Relaxed structures: P4/mmm TiAlN2(001) [rock salt (100)] on Cmce BaSiN2(010)

10 cells of TiAlN2(001) on 2 of BaSiN2(010), with [100] along [100]; the film is strained by +3.6% and −4.2% in the plane and +0.4% along its normal. The learned potential PET-MAD placed the film on the substrate, for up to three pairs of terminations. DFT then relaxed up to 6 Å on each side of the interface, with the rest of the substrate held and the rest of the film rigid, and the same atoms of each slab alone.

The interface (30 Al, 32 Ba, 124 N, 32 Si and 30 Ti atoms), relaxed in r2SCAN+rVV10:
248
Lattice="5.5994 0 0 0 15.1482 0 0 0 48" pbc="T T F"
Ba 2.805 0.371 7.074
Ba 0.004 3.434 7.067
Ba 2.805 7.945 7.074
Ba 0.004 11.008 7.067
N 0 0.67 7.782
N 2.801 3.132 7.784
N 0 8.244 7.782
N 2.801 10.707 7.784
N 1.401 5.685 7.87
N 4.201 5.689 7.866
N 1.401 13.259 7.87
N 4.201 13.263 7.866
Si 2.802 4.818 8.348
Si 0.002 6.558 8.348
Si 2.802 12.392 8.348
Si 0.002 14.132 8.348
Si 0.003 1.087 9.508
Si 2.803 2.716 9.51
Si 0.003 8.661 9.508
Si 2.803 10.29 9.51
N 1.403 1.901 10.072
N 4.201 1.9 10.073
N 2.803 4.391 10.081
N 0.002 6.987 10.079
N 1.403 9.476 10.072
N 4.201 9.474 10.073
N 2.803 11.966 10.081
N 0.002 14.561 10.079
Ba 0.001 4.317 10.804
Ba 2.803 7.06 10.801
Ba 0.001 11.891 10.804
Ba 2.803 14.634 10.801
Ba 0 0.492 12.75
Ba 2.8 3.295 12.75
Ba 0 8.066 12.75
Ba 2.8 10.869 12.75
N 2.8 0.611 13.466
N 0 3.176 13.466
N 1.4 5.681 13.516
N 4.2 5.681 13.516
N 2.8 8.185 13.466
N 0 10.75 13.466
N 1.4 13.255 13.516
N 4.2 13.255 13.516
Si 0 4.85 14.061
Si 2.8 6.511 14.061
Si 0 12.424 14.061
Si 2.8 14.085 14.061
Si 2.8 1.063 15.181
Si 0 2.724 15.181
Si 2.8 8.637 15.181
Si 0 10.298 15.181
N 1.4 1.894 15.726
N 4.2 1.894 15.726
N 1.4 9.468 15.726
N 4.2 9.468 15.726
N 0 4.398 15.776
N 2.8 6.963 15.776
N 0 11.972 15.776
N 2.8 14.537 15.776
Ba 2.8 4.279 16.491
Ba 0 7.082 16.491
Ba 2.8 11.853 16.491
Ba 0 14.656 16.491
Ba 2.8 0.492 18.436
Ba 0 3.295 18.436
Ba 2.8 8.066 18.436
Ba 0 10.869 18.436
N 0 0.611 19.151
N 2.8 3.176 19.151
N 1.4 5.681 19.201
N 4.2 5.681 19.201
N 0 8.185 19.151
N 2.8 10.75 19.151
N 1.4 13.255 19.201
N 4.2 13.255 19.201
Si 2.8 4.85 19.746
Si 0 6.511 19.746
Si 2.8 12.424 19.746
Si 0 14.085 19.746
Si 0 1.063 20.867
Si 2.8 2.724 20.867
Si 0 8.637 20.867
Si 2.8 10.298 20.867
N 1.4 1.894 21.412
N 4.2 1.894 21.412
N 1.4 9.468 21.412
N 4.2 9.468 21.412
N 2.8 4.398 21.461
N 0 6.963 21.461
N 2.8 11.972 21.461
N 0 14.537 21.461
Ba 0 4.279 22.177
Ba 2.8 7.082 22.177
Ba 0 11.853 22.177
Ba 2.8 14.656 22.177
Ba 0.004 0.481 24.104
Ba 2.803 3.292 24.102
Ba 0.002 8.117 24.16
Ba 2.802 10.802 24.159
N 2.807 0.449 24.674
N 0.007 3.318 24.672
N 4.195 5.848 24.94
N 1.412 5.853 24.943
N 1.395 13.068 24.945
N 4.212 13.063 24.948
N 2.81 8.376 25.278
N 0.01 10.54 25.282
Si 0.005 4.943 25.37
Si 2.805 13.973 25.373
Si 2.806 6.64 25.594
Si 0.006 12.275 25.598
Si 2.807 0.996 26.384
Si 0.007 2.774 26.383
N 1.407 1.886 26.746
N 4.208 1.883 26.746
N 0.005 4.388 27.041
N 2.805 14.529 27.042
Si 2.811 8.626 27.069
Si 0.012 10.287 27.072
N 2.808 6.882 27.364
N 0.008 12.031 27.367
Ba 2.808 4.132 27.637
Ba 0.008 14.785 27.638
Ba 0.011 7.009 27.688
Ba 2.811 11.906 27.688
N 1.414 9.458 27.763
N 4.213 9.453 27.763
Ti 1.425 9.451 30.097
Ti 4.225 9.451 30.098
N 0.028 7.925 30.402
N 2.828 10.975 30.402
N 0.03 1.873 30.532
N 2.83 1.876 30.534
N 0.03 4.899 30.509
N 2.83 4.893 30.492
Ti 1.453 6.414 30.535
Ti 4.207 6.413 30.538
N 2.828 7.946 30.454
N 0.028 10.954 30.455
Ti 1.407 12.486 30.538
Ti 4.253 12.485 30.535
N 0.03 14.006 30.493
N 2.83 13.999 30.509
Ti 1.452 0.369 30.564
Ti 4.207 0.37 30.567
Ti 1.407 3.38 30.565
Ti 4.252 3.381 30.563
N 1.426 6.432 32.545
N 4.233 6.431 32.547
Al 0.029 8.013 32.455
Al 2.829 8.024 32.475
N 1.429 9.45 32.502
N 4.228 9.45 32.502
Al 0.029 10.875 32.476
Al 2.829 10.886 32.456
N 1.433 12.467 32.547
N 4.226 12.467 32.546
N 1.425 0.353 32.578
N 4.234 0.353 32.578
Al 0.03 1.872 32.594
Al 2.83 1.879 32.595
N 1.434 3.397 32.578
N 4.225 3.397 32.577
Al 0.03 4.931 32.572
Al 2.829 4.92 32.573
Al 0.03 13.979 32.574
Al 2.83 13.968 32.573
N 0.03 4.918 34.643
N 2.829 4.917 34.646
Ti 1.431 6.443 34.629
Ti 4.228 6.442 34.629
N 0.03 7.948 34.639
N 2.829 7.947 34.632
N 0.03 10.951 34.632
N 2.829 10.951 34.639
Ti 1.429 12.456 34.63
Ti 4.23 12.456 34.63
N 0.03 13.982 34.646
N 2.83 13.981 34.644
Ti 1.431 0.351 34.654
Ti 4.228 0.351 34.654
N 0.03 1.875 34.651
N 2.83 1.876 34.651
Ti 1.428 3.399 34.654
Ti 4.231 3.399 34.653
Ti 1.429 9.449 34.651
Ti 4.229 9.449 34.651
N 1.43 0.36 36.734
N 4.229 0.36 36.734
Al 0.03 1.875 36.734
Al 2.83 1.875 36.734
N 1.43 3.39 36.734
N 4.229 3.39 36.734
Al 0.03 4.905 36.734
Al 2.83 4.905 36.734
N 1.43 6.42 36.734
N 4.229 6.42 36.734
Al 0.03 7.935 36.734
Al 2.83 7.935 36.734
N 1.43 9.449 36.734
N 4.229 9.449 36.734
Al 0.03 10.964 36.734
Al 2.83 10.964 36.734
N 1.43 12.479 36.734
N 4.229 12.479 36.734
Al 0.03 13.994 36.734
Al 2.83 13.994 36.734
Ti 1.43 0.36 38.82
Ti 4.229 0.36 38.82
N 0.029 1.875 38.814
N 2.829 1.875 38.814
Ti 1.43 3.39 38.82
Ti 4.229 3.39 38.82
N 0.029 4.904 38.814
N 2.829 4.904 38.814
Ti 1.43 6.42 38.82
Ti 4.229 6.42 38.82
N 0.029 7.934 38.814
N 2.829 7.934 38.814
Ti 1.43 9.449 38.82
Ti 4.229 9.449 38.82
N 0.029 10.964 38.814
N 2.829 10.964 38.814
Ti 1.43 12.479 38.82
Ti 4.229 12.479 38.82
N 0.029 13.994 38.814
N 2.829 13.994 38.814
Al 0.029 1.879 40.892
Al 2.828 1.879 40.892
Al 0.029 4.908 40.892
Al 2.828 4.908 40.892
Al 0.029 7.938 40.892
Al 2.828 7.938 40.892
Al 0.029 10.967 40.892
Al 2.828 10.967 40.892
Al 0.029 13.997 40.892
Al 2.828 13.997 40.892
N 1.426 0.36 40.978
N 4.225 0.36 40.978
N 1.426 3.39 40.978
N 4.225 3.39 40.978
N 1.426 6.42 40.978
N 4.225 6.42 40.978
N 1.426 9.449 40.978
N 4.225 9.449 40.978
N 1.426 12.479 40.978
N 4.225 12.479 40.978

The strained slab of P4/mmm TiAlN2(001) [rock salt (100)] alone (30 Al, 60 N and 30 Ti atoms), relaxed in r2SCAN+rVV10:
120
Lattice="5.5994 0 0 0 15.1482 0 0 0 24" pbc="T T F"
N 0.036 1.867 6.729
N 2.836 1.867 6.729
N 0.036 4.896 6.729
N 2.836 4.896 6.729
N 0.036 7.926 6.729
N 2.836 7.926 6.729
N 0.036 10.955 6.729
N 2.836 10.955 6.729
N 0.036 13.985 6.729
N 2.836 13.985 6.729
Ti 1.436 0.352 6.772
Ti 4.236 0.352 6.772
Ti 1.436 3.381 6.772
Ti 4.236 3.381 6.772
Ti 1.436 6.411 6.772
Ti 4.236 6.411 6.772
Ti 1.436 9.441 6.772
Ti 4.236 9.441 6.772
Ti 1.436 12.47 6.772
Ti 4.236 12.47 6.772
N 1.436 0.352 8.8
N 4.236 0.352 8.8
Al 0.036 1.867 8.812
Al 2.836 1.867 8.812
N 1.436 3.381 8.8
N 4.236 3.381 8.8
Al 0.036 4.896 8.812
Al 2.836 4.896 8.812
N 1.436 6.411 8.8
N 4.236 6.411 8.8
Al 0.036 7.926 8.812
Al 2.836 7.926 8.812
N 1.437 9.441 8.8
N 4.236 9.441 8.8
Al 0.036 10.955 8.812
Al 2.836 10.956 8.812
N 1.436 12.47 8.8
N 4.236 12.47 8.8
Al 0.036 13.985 8.812
Al 2.836 13.985 8.812
Ti 1.436 0.352 10.903
Ti 4.236 0.352 10.903
N 0.036 1.867 10.89
N 2.836 1.867 10.89
Ti 1.436 3.381 10.903
Ti 4.236 3.381 10.903
N 0.036 4.896 10.89
N 2.836 4.896 10.89
Ti 1.436 6.411 10.903
Ti 4.236 6.411 10.903
N 0.036 7.926 10.89
N 2.836 7.926 10.89
Ti 1.436 9.441 10.903
Ti 4.236 9.441 10.903
N 0.036 10.955 10.89
N 2.836 10.955 10.89
Ti 1.436 12.47 10.903
Ti 4.236 12.47 10.903
N 0.036 13.985 10.89
N 2.836 13.985 10.89
N 1.437 0.352 12.989
N 4.236 0.352 12.989
Al 0.037 1.867 12.989
Al 2.836 1.867 12.989
N 1.437 3.381 12.989
N 4.236 3.381 12.989
Al 0.037 4.896 12.989
Al 2.836 4.896 12.989
N 1.437 6.411 12.989
N 4.236 6.411 12.989
Al 0.037 7.926 12.989
Al 2.836 7.926 12.989
N 1.437 9.441 12.989
N 4.236 9.441 12.989
Al 0.037 10.955 12.989
Al 2.836 10.955 12.989
N 1.437 12.47 12.989
N 4.236 12.47 12.989
Al 0.037 13.985 12.989
Al 2.836 13.985 12.989
Ti 1.436 0.351 15.075
Ti 4.236 0.351 15.075
N 0.036 1.866 15.068
N 2.836 1.866 15.068
Ti 1.436 3.381 15.075
Ti 4.236 3.381 15.075
N 0.036 4.896 15.068
N 2.836 4.896 15.068
Ti 1.436 6.411 15.075
Ti 4.236 6.411 15.075
N 0.036 7.925 15.068
N 2.836 7.925 15.068
Ti 1.436 9.44 15.075
Ti 4.236 9.44 15.075
N 0.036 10.955 15.068
N 2.836 10.955 15.068
Ti 1.436 12.47 15.075
Ti 4.236 12.47 15.075
N 0.036 13.985 15.068
N 2.836 13.985 15.068
Al 0.035 1.87 17.146
Al 2.835 1.87 17.146
Al 0.035 4.899 17.146
Al 2.835 4.899 17.146
Al 0.035 7.929 17.146
Al 2.835 7.929 17.146
Al 0.035 10.959 17.146
Al 2.835 10.959 17.146
Al 0.035 13.988 17.146
Al 2.835 13.988 17.146
N 1.432 0.351 17.232
N 4.232 0.351 17.232
N 1.432 3.381 17.232
N 4.232 3.381 17.232
N 1.432 6.411 17.232
N 4.232 6.411 17.232
N 1.432 9.441 17.232
N 4.232 9.441 17.232
N 1.432 12.47 17.232
N 4.232 12.47 17.232

The interface (30 Al, 32 Ba, 124 N, 32 Si and 30 Ti atoms), relaxed in r2SCAN+rVV10:
248
Lattice="5.5994 0 0 0 15.1482 0 0 0 48" pbc="T T F"
Ba 2.805 0.371 6.883
Ba 0.004 3.434 6.876
Ba 2.805 7.945 6.883
Ba 0.004 11.008 6.876
N 0 0.67 7.591
N 2.801 3.132 7.592
N 0 8.244 7.591
N 2.801 10.707 7.592
N 1.401 5.685 7.678
N 4.201 5.689 7.675
N 1.401 13.259 7.678
N 4.201 13.263 7.675
Si 2.802 4.818 8.157
Si 0.002 6.558 8.156
Si 2.802 12.392 8.157
Si 0.002 14.132 8.156
Si 0.003 1.087 9.317
Si 2.803 2.716 9.319
Si 0.003 8.661 9.317
Si 2.803 10.29 9.319
N 1.403 1.901 9.88
N 4.201 1.9 9.882
N 2.803 4.391 9.89
N 0.002 6.987 9.887
N 1.403 9.476 9.88
N 4.201 9.474 9.882
N 2.803 11.966 9.89
N 0.002 14.561 9.887
Ba 0.001 4.317 10.613
Ba 2.803 7.06 10.61
Ba 0.001 11.891 10.613
Ba 2.803 14.634 10.61
Ba 0 0.492 12.559
Ba 2.8 3.295 12.559
Ba 0 8.066 12.559
Ba 2.8 10.869 12.559
N 2.8 0.611 13.275
N 0 3.176 13.275
N 1.4 5.681 13.324
N 4.2 5.681 13.324
N 2.8 8.185 13.275
N 0 10.75 13.275
N 1.4 13.255 13.324
N 4.2 13.255 13.324
Si 0 4.85 13.869
Si 2.8 6.511 13.869
Si 0 12.424 13.869
Si 2.8 14.085 13.869
Si 2.8 1.063 14.99
Si 0 2.724 14.99
Si 2.8 8.637 14.99
Si 0 10.298 14.99
N 1.4 1.894 15.535
N 4.2 1.894 15.535
N 1.4 9.468 15.535
N 4.2 9.468 15.535
N 0 4.398 15.585
N 2.8 6.963 15.585
N 0 11.972 15.585
N 2.8 14.537 15.585
Ba 2.8 4.279 16.3
Ba 0 7.082 16.3
Ba 2.8 11.853 16.3
Ba 0 14.656 16.3
Ba 2.8 0.492 18.244
Ba 0 3.295 18.244
Ba 2.8 8.066 18.244
Ba 0 10.869 18.244
N 0 0.611 18.96
N 2.8 3.176 18.96
N 1.4 5.681 19.01
N 4.2 5.681 19.01
N 0 8.185 18.96
N 2.8 10.75 18.96
N 1.4 13.255 19.01
N 4.2 13.255 19.01
Si 2.8 4.85 19.555
Si 0 6.511 19.555
Si 2.8 12.424 19.555
Si 0 14.085 19.555
Si 0 1.063 20.675
Si 2.8 2.724 20.675
Si 0 8.637 20.675
Si 2.8 10.298 20.675
N 1.4 1.894 21.22
N 4.2 1.894 21.22
N 1.4 9.468 21.22
N 4.2 9.468 21.22
N 2.8 4.398 21.27
N 0 6.963 21.27
N 2.8 11.972 21.27
N 0 14.537 21.27
Ba 0 4.279 21.986
Ba 2.8 7.082 21.986
Ba 0 11.853 21.986
Ba 2.8 14.656 21.986
Ba 0.002 0.508 23.926
Ba 2.802 3.268 23.922
Ba 0.002 8.088 23.933
Ba 2.802 10.836 23.932
N 2.811 0.565 24.609
N 0.011 3.209 24.607
N 1.4 5.714 24.668
N 4.196 5.697 24.664
N 2.814 8.204 24.717
N 0.015 10.717 24.721
N 1.396 13.225 24.672
N 4.2 13.208 24.676
Si 0.002 4.873 25.206
Si 2.803 6.518 25.242
Si 0.004 12.403 25.249
Si 2.802 14.05 25.211
Si 2.813 1.017 26.346
Si 0.013 2.759 26.344
Si 2.822 8.598 26.466
Si 0.022 10.319 26.469
N 1.417 1.894 26.788
N 4.217 1.883 26.789
N 0.002 4.428 26.917
N 2.802 14.497 26.922
N 2.807 6.905 26.977
N 4.23 9.447 26.972
N 1.431 9.469 26.972
N 0.007 12.012 26.984
Ba 2.822 4.178 27.554
Ba 0.028 7.156 27.601
Ba 2.828 11.761 27.604
Ba 0.022 14.746 27.556
N 3.216 4.841 30.629
N 0.407 7.877 30.605
N 3.207 10.95 30.608
N 0.417 13.984 30.634
N 0.41 1.828 30.679
N 3.21 1.844 30.681
Al 4.628 3.335 30.748
N 0.422 4.87 30.666
N 3.216 7.893 30.658
Al 1.805 9.409 30.665
Al 4.603 9.422 30.667
N 0.415 10.933 30.66
N 3.221 13.952 30.667
Al 1.829 0.339 30.752
Al 4.599 0.351 30.81
Al 1.8 3.322 30.804
Al 1.827 6.384 30.754
Al 4.604 6.364 30.802
Al 4.628 12.443 30.754
Al 1.804 12.459 30.807
N 1.817 0.324 32.819
N 4.613 0.325 32.827
Ti 0.415 1.834 32.831
Ti 3.214 1.843 32.831
N 1.813 3.351 32.825
N 4.617 3.352 32.817
Ti 0.417 4.869 32.813
Ti 3.214 4.861 32.816
N 1.817 6.388 32.8
N 4.613 6.387 32.809
Ti 0.416 7.912 32.791
Ti 3.213 7.917 32.79
N 1.814 9.412 32.784
N 4.613 9.412 32.784
Ti 0.413 10.908 32.792
Ti 3.216 10.913 32.793
N 1.813 12.437 32.812
N 4.617 12.436 32.803
Ti 0.415 13.963 32.818
Ti 3.217 13.954 32.816
Al 1.816 0.32 34.91
Al 4.615 0.32 34.912
N 0.415 1.838 34.923
N 3.215 1.839 34.924
Al 1.815 3.357 34.912
Al 4.616 3.357 34.91
N 0.416 4.872 34.915
N 3.215 4.871 34.913
Al 1.816 6.39 34.897
Al 4.615 6.39 34.898
N 0.415 7.901 34.906
N 3.215 7.902 34.909
Al 1.815 9.412 34.902
Al 4.615 9.412 34.903
N 0.415 10.922 34.91
N 3.215 10.923 34.907
Al 1.815 12.434 34.899
Al 4.615 12.434 34.898
N 0.416 13.953 34.915
N 3.216 13.952 34.916
N 1.815 0.323 37.005
N 4.615 0.323 37.005
Ti 0.416 1.838 37.005
Ti 3.215 1.838 37.005
N 1.815 3.353 37.005
N 4.615 3.353 37.005
Ti 0.416 4.867 37.005
Ti 3.215 4.867 37.005
N 1.815 6.382 37.005
N 4.615 6.382 37.005
Ti 0.416 7.897 37.005
Ti 3.215 7.897 37.005
N 1.815 9.412 37.005
N 4.615 9.412 37.005
Ti 0.416 10.927 37.005
Ti 3.215 10.927 37.005
N 1.815 12.442 37.005
N 4.615 12.442 37.005
Ti 0.416 13.956 37.005
Ti 3.215 13.956 37.005
Al 1.816 0.324 39.086
Al 4.615 0.324 39.086
N 0.414 1.839 39.084
N 3.214 1.839 39.084
Al 1.816 3.354 39.086
Al 4.615 3.354 39.086
N 0.414 4.868 39.084
N 3.214 4.868 39.084
Al 1.816 6.383 39.086
Al 4.615 6.383 39.086
N 0.414 7.898 39.084
N 3.214 7.898 39.084
Al 1.816 9.413 39.086
Al 4.615 9.413 39.086
N 0.414 10.927 39.084
N 3.214 10.927 39.084
Al 1.816 12.443 39.086
Al 4.615 12.443 39.086
N 0.414 13.957 39.084
N 3.214 13.957 39.084
N 1.814 0.324 41.142
N 4.613 0.324 41.142
Ti 0.414 1.839 41.093
Ti 3.214 1.839 41.093
N 1.814 3.354 41.142
N 4.613 3.354 41.142
Ti 0.414 4.868 41.093
Ti 3.214 4.868 41.093
N 1.814 6.383 41.142
N 4.613 6.383 41.142
Ti 0.414 7.898 41.093
Ti 3.214 7.898 41.093
N 1.814 9.413 41.142
N 4.613 9.413 41.142
Ti 0.414 10.928 41.093
Ti 3.214 10.928 41.093
N 1.814 12.443 41.142
N 4.613 12.443 41.142
Ti 0.414 13.957 41.093
Ti 3.214 13.957 41.093

The strained slab of P4/mmm TiAlN2(001) [rock salt (100)] alone (30 Al, 60 N and 30 Ti atoms), relaxed in r2SCAN+rVV10:
120
Lattice="5.5994 0 0 0 15.1482 0 0 0 24" pbc="T T F"
N 0.423 1.836 6.738
N 3.223 1.836 6.738
N 0.423 4.865 6.738
N 3.223 4.865 6.738
N 0.423 7.895 6.738
N 3.223 7.895 6.738
N 0.423 10.925 6.738
N 3.223 10.925 6.738
N 0.423 13.954 6.738
N 3.223 13.954 6.738
Al 1.823 0.321 6.847
Al 4.622 0.321 6.847
Al 1.823 3.351 6.847
Al 4.622 3.351 6.847
Al 1.823 6.38 6.847
Al 4.622 6.38 6.847
Al 1.823 9.41 6.847
Al 4.622 9.41 6.847
Al 1.823 12.44 6.847
Al 4.622 12.44 6.847
N 1.823 0.321 8.897
N 4.622 0.321 8.897
Ti 0.423 1.836 8.899
Ti 3.223 1.836 8.899
N 1.823 3.351 8.897
N 4.622 3.351 8.897
Ti 0.423 4.865 8.899
Ti 3.223 4.865 8.899
N 1.823 6.38 8.897
N 4.622 6.38 8.897
Ti 0.423 7.895 8.899
Ti 3.223 7.895 8.899
N 1.823 9.41 8.897
N 4.622 9.41 8.897
Ti 0.423 10.925 8.899
Ti 3.223 10.925 8.899
N 1.823 12.44 8.897
N 4.622 12.44 8.897
Ti 0.423 13.954 8.899
Ti 3.223 13.954 8.899
Al 1.823 0.321 10.993
Al 4.623 0.321 10.993
N 0.423 1.836 11.002
N 3.223 1.836 11.002
Al 1.823 3.351 10.993
Al 4.623 3.351 10.993
N 0.423 4.865 11.002
N 3.223 4.865 11.002
Al 1.823 6.38 10.993
Al 4.623 6.38 10.993
N 0.423 7.895 11.002
N 3.223 7.895 11.002
Al 1.823 9.41 10.993
Al 4.623 9.41 10.993
N 0.423 10.925 11.002
N 3.223 10.925 11.002
Al 1.823 12.44 10.993
Al 4.623 12.44 10.993
N 0.423 13.954 11.002
N 3.223 13.954 11.002
N 1.823 0.321 13.093
N 4.623 0.321 13.093
Ti 0.423 1.836 13.093
Ti 3.223 1.836 13.093
N 1.823 3.35 13.093
N 4.623 3.35 13.093
Ti 0.423 4.865 13.093
Ti 3.223 4.865 13.093
N 1.823 6.38 13.093
N 4.623 6.38 13.093
Ti 0.423 7.895 13.093
Ti 3.223 7.895 13.093
N 1.823 9.41 13.093
N 4.623 9.41 13.093
Ti 0.423 10.925 13.093
Ti 3.223 10.925 13.093
N 1.823 12.439 13.093
N 4.623 12.439 13.093
Ti 0.423 13.954 13.093
Ti 3.223 13.954 13.093
Al 1.823 0.322 15.174
Al 4.623 0.322 15.174
N 0.422 1.836 15.172
N 3.222 1.836 15.172
Al 1.823 3.352 15.174
Al 4.623 3.352 15.174
N 0.422 4.866 15.172
N 3.222 4.866 15.172
Al 1.823 6.381 15.174
Al 4.623 6.381 15.174
N 0.422 7.896 15.172
N 3.222 7.896 15.172
Al 1.823 9.411 15.174
Al 4.623 9.411 15.174
N 0.422 10.925 15.172
N 3.222 10.925 15.172
Al 1.823 12.44 15.174
Al 4.623 12.44 15.174
N 0.422 13.955 15.172
N 3.222 13.955 15.172
N 1.821 0.322 17.23
N 4.621 0.322 17.23
Ti 0.422 1.836 17.181
Ti 3.222 1.836 17.181
N 1.821 3.352 17.23
N 4.621 3.352 17.23
Ti 0.422 4.866 17.181
Ti 3.222 4.866 17.181
N 1.821 6.381 17.23
N 4.621 6.381 17.23
Ti 0.422 7.896 17.181
Ti 3.222 7.896 17.181
N 1.821 9.411 17.23
N 4.621 9.411 17.23
Ti 0.422 10.925 17.181
Ti 3.222 10.925 17.181
N 1.821 12.44 17.23
N 4.621 12.44 17.23
Ti 0.422 13.955 17.181
Ti 3.222 13.955 17.181
